Relaxed crystal structures

Mn4Co8Ga3Ge (R-3m), relaxed in r2SCAN:
{"group": "R-3m", "cell": {"a": 4.015, "c": 39.336}, "sites": [["Mn", "6c", 0, 0, 0.1244], ["Mn", "6c", 0, 0, 0.3751], ["Co", "6c", 0, 0, 0.0625], ["Co", "6c", 0, 0, 0.1869], ["Co", "6c", 0, 0, 0.3125], ["Co", "6c", 0, 0, 0.4381], ["Ga", "3a", 0, 0, 0], ["Ga", "6c", 0, 0, 0.25], ["Ge", "3b", 0, 0, 0.5]]}
